Relaxed structures: Fm-3m Xe(100) on P63/mmc CuScO2(10-10)

6 cells of Xe(100) on 3 of CuScO2(10-10), with [03-1] along [1-210]; the film is strained by +1.7% and −4.1% in the plane and +2.2% along its normal. The learned potential PET-MAD placed the film on the substrate, for up to three pairs of terminations. DFT then relaxed up to 6 Å on each side of the interface, with the rest of the substrate held and the rest of the film rigid, and the same atoms of each slab alone.

The interface (Cu42O84Sc42Xe36), relaxed in r2SCAN+rVV10:
204
Lattice="-9.6364 0 0 -3.2121 -11.3781 0 0 0 50.4" pbc="T T F"
O -11.242 -10.354 6.512
O -8.03 -10.354 6.512
O -4.818 -10.354 6.512
O -11.251 -6.723 6.521
O -8.039 -6.723 6.521
O -4.827 -6.723 6.521
Cu -11.244 -8.539 6.553
Cu -8.031 -8.539 6.553
Cu -4.819 -8.539 6.553
Sc -9.637 -11.173 7.386
Sc -6.425 -11.173 7.386
Sc -3.213 -11.173 7.386
Sc -9.645 -5.898 7.388
Sc -6.433 -5.898 7.388
Sc -3.221 -5.898 7.388
O -8.03 -4.671 8.242
O -4.818 -4.671 8.242
O -1.606 -4.671 8.242
O -8.027 -1.02 8.243
O -4.815 -1.02 8.243
O -1.603 -1.02 8.243
Cu -8.028 -2.846 8.384
Cu -4.816 -2.846 8.384
Cu -1.604 -2.846 8.384
O -9.635 -10.36 9.248
O -6.423 -10.36 9.248
O -3.211 -10.36 9.248
Cu -9.637 -8.534 9.251
Cu -6.425 -8.534 9.251
Cu -3.212 -8.534 9.251
O -9.639 -6.707 9.25
O -6.427 -6.707 9.25
O -3.215 -6.707 9.25
Sc -8.033 -5.634 10.121
Sc -4.821 -5.634 10.121
Sc -1.608 -5.634 10.121
Sc -8.03 -0.054 10.12
Sc -4.818 -0.054 10.12
Sc -1.606 -0.054 10.12
Cu -9.636 -2.844 11.026
Cu -6.424 -2.844 11.026
Cu -3.212 -2.844 11.026
O -9.638 -4.66 11.057
O -6.426 -4.66 11.057
O -3.213 -4.66 11.057
O -9.636 -1.028 11.057
O -6.423 -1.028 11.057
O -3.211 -1.028 11.057
O -11.243 -10.358 11.959
O -8.03 -10.358 11.959
O -4.818 -10.358 11.959
Cu -11.242 -8.534 11.959
Cu -8.03 -8.534 11.959
Cu -4.818 -8.534 11.959
O -11.242 -6.709 11.959
O -8.03 -6.709 11.959
O -4.818 -6.709 11.959
Sc -9.636 -5.689 12.886
Sc -6.424 -5.689 12.886
Sc -3.212 -5.689 12.886
Sc -6.424 0 12.886
Sc -3.212 0 12.886
Sc 0 0 12.886
O -8.03 -4.669 13.813
O -4.818 -4.669 13.813
O -1.606 -4.669 13.813
Cu -8.03 -2.845 13.813
Cu -4.818 -2.845 13.813
Cu -1.606 -2.845 13.813
O -8.03 -1.02 13.813
O -4.818 -1.02 13.813
O -1.606 -1.02 13.813
O -9.636 -10.358 14.741
O -6.424 -10.358 14.741
O -3.212 -10.358 14.741
Cu -9.636 -8.534 14.741
Cu -6.424 -8.534 14.741
Cu -3.212 -8.534 14.741
O -9.636 -6.709 14.741
O -6.424 -6.709 14.741
O -3.212 -6.709 14.741
Sc -8.03 -5.689 15.668
Sc -4.818 -5.689 15.668
Sc -1.606 -5.689 15.668
Sc -8.03 0 15.668
Sc -4.818 0 15.668
Sc -1.606 0 15.668
O -9.636 -4.669 16.595
O -6.424 -4.669 16.595
O -3.212 -4.669 16.595
Cu -9.636 -2.845 16.595
Cu -6.424 -2.845 16.595
Cu -3.212 -2.845 16.595
O -9.636 -1.02 16.595
O -6.424 -1.02 16.595
O -3.212 -1.02 16.595
O -11.243 -10.358 17.522
O -8.03 -10.358 17.522
O -4.818 -10.358 17.522
Cu -11.242 -8.534 17.522
Cu -8.03 -8.534 17.522
Cu -4.818 -8.534 17.522
O -11.242 -6.709 17.522
O -8.03 -6.709 17.522
O -4.818 -6.709 17.522
Sc -9.636 -5.689 18.45
Sc -6.424 -5.689 18.45
Sc -3.212 -5.689 18.45
Sc -6.424 0 18.45
Sc -3.212 0 18.45
Sc 0 0 18.45
O -8.03 -4.669 19.377
O -4.818 -4.669 19.377
O -1.606 -4.669 19.377
Cu -8.03 -2.845 19.377
Cu -4.818 -2.845 19.377
Cu -1.606 -2.845 19.377
O -8.03 -1.02 19.377
O -4.818 -1.02 19.377
O -1.606 -1.02 19.377
O -9.636 -10.347 20.287
O -6.421 -10.347 20.287
O -3.209 -10.347 20.288
Cu -9.637 -8.534 20.314
Cu -6.423 -8.534 20.314
Cu -3.212 -8.534 20.314
O -9.639 -6.721 20.286
O -6.425 -6.721 20.286
O -3.214 -6.721 20.288
Sc -11.24 -11.32 21.222
Sc -8.028 -11.318 21.22
Sc -4.816 -11.32 21.221
Sc -8.032 -5.751 21.22
Sc -11.245 -5.748 21.222
Sc -4.821 -5.748 21.221
O -9.637 -4.669 22.097
O -6.429 -4.669 22.096
O -3.215 -4.67 22.096
Cu -9.634 -2.845 22.119
Cu -6.424 -2.846 22.112
Cu -3.214 -2.845 22.119
O -9.633 -1.021 22.095
O -6.419 -1.022 22.095
O -3.211 -1.021 22.097
Cu -11.239 -8.536 22.973
Cu -8.03 -8.535 22.965
Cu -4.821 -8.533 22.973
O -11.235 -10.357 23.106
O -8.027 -10.356 23.098
O -4.815 -10.354 23.1
O -11.245 -6.715 23.101
O -8.033 -6.714 23.096
O -4.824 -6.712 23.105
Sc -9.641 -5.492 23.954
Sc -6.429 -5.486 23.956
Sc -3.221 -5.488 23.956
Sc -9.627 -0.202 23.956
Sc -6.418 -0.208 23.956
Sc -3.207 -0.199 23.954
Cu -1.604 -2.843 24.749
O -8.037 -4.684 24.844
O -1.614 -4.657 24.809
O -4.824 -4.641 24.808
Cu -8.043 -2.868 24.754
Cu -4.805 -2.826 24.758
O -8.023 -1.054 24.803
O -4.81 -1.01 24.845
O -1.597 -1.028 24.813
Xe -7.989 -8.758 27.354
Xe -4.242 -6.74 27.674
Xe -11.886 -10.552 27.757
Xe -6.447 -2.939 27.967
Xe -10.089 -4.921 28.07
Xe -2.733 -1.19 28.072
Xe -5.097 -9.608 31.019
Xe -10.989 -7.791 31.014
Xe -7.23 -5.895 31.031
Xe -5.649 -0.076 31.005
Xe -3.505 -3.987 31.087
Xe -9.369 -2.023 31.087
Xe -11.796 -10.585 34.163
Xe -8.048 -8.689 34.163
Xe -4.301 -6.792 34.163
Xe -10.19 -4.896 34.163
Xe -6.442 -3 34.163
Xe -2.695 -1.103 34.163
Xe -5.104 -9.637 37.29
Xe -10.993 -7.741 37.29
Xe -7.245 -5.844 37.29
Xe -3.498 -3.948 37.29
Xe -9.387 -2.051 37.29
Xe -5.639 -0.155 37.29
Xe -11.807 -10.585 40.495
Xe -8.059 -8.688 40.495
Xe -4.312 -6.792 40.495
Xe -10.201 -4.896 40.495
Xe -6.453 -2.999 40.495
Xe -2.706 -1.103 40.495
Xe -5.104 -9.636 43.72
Xe -10.993 -7.74 43.72
Xe -7.245 -5.843 43.72
Xe -3.498 -3.947 43.72
Xe -9.387 -2.051 43.72
Xe -5.639 -0.154 43.72

The strained slab of Fm-3m Xe(100) alone (Xe36), relaxed in r2SCAN+rVV10:
36
Lattice="-9.6364 0 0 -3.2121 -11.3781 0 0 0 30.24" pbc="T T F"
Xe -11.807 -10.577 7.121
Xe -8.066 -8.678 7.136
Xe -4.315 -6.791 7.143
Xe -10.201 -4.897 7.149
Xe -6.45 -2.988 7.135
Xe -2.704 -1.096 7.137
Xe -5.117 -9.622 10.355
Xe -11.002 -7.726 10.377
Xe -7.251 -5.824 10.358
Xe -3.505 -3.932 10.365
Xe -9.399 -2.036 10.359
Xe -5.657 -0.135 10.36
Xe -11.802 -10.569 13.561
Xe -8.055 -8.673 13.561
Xe -4.307 -6.776 13.561
Xe -10.196 -4.88 13.561
Xe -6.449 -2.984 13.561
Xe -2.701 -1.087 13.561
Xe -5.11 -9.621 16.688
Xe -10.999 -7.724 16.688
Xe -7.252 -5.828 16.688
Xe -3.504 -3.932 16.688
Xe -9.393 -2.035 16.688
Xe -5.646 -0.139 16.688
Xe -11.814 -10.569 19.894
Xe -8.066 -8.672 19.894
Xe -4.319 -6.776 19.894
Xe -10.207 -4.88 19.894
Xe -6.46 -2.983 19.894
Xe -2.712 -1.087 19.894
Xe -5.111 -9.62 23.119
Xe -11 -7.724 23.119
Xe -7.252 -5.827 23.119
Xe -3.505 -3.931 23.119
Xe -9.393 -2.035 23.119
Xe -5.646 -0.138 23.119
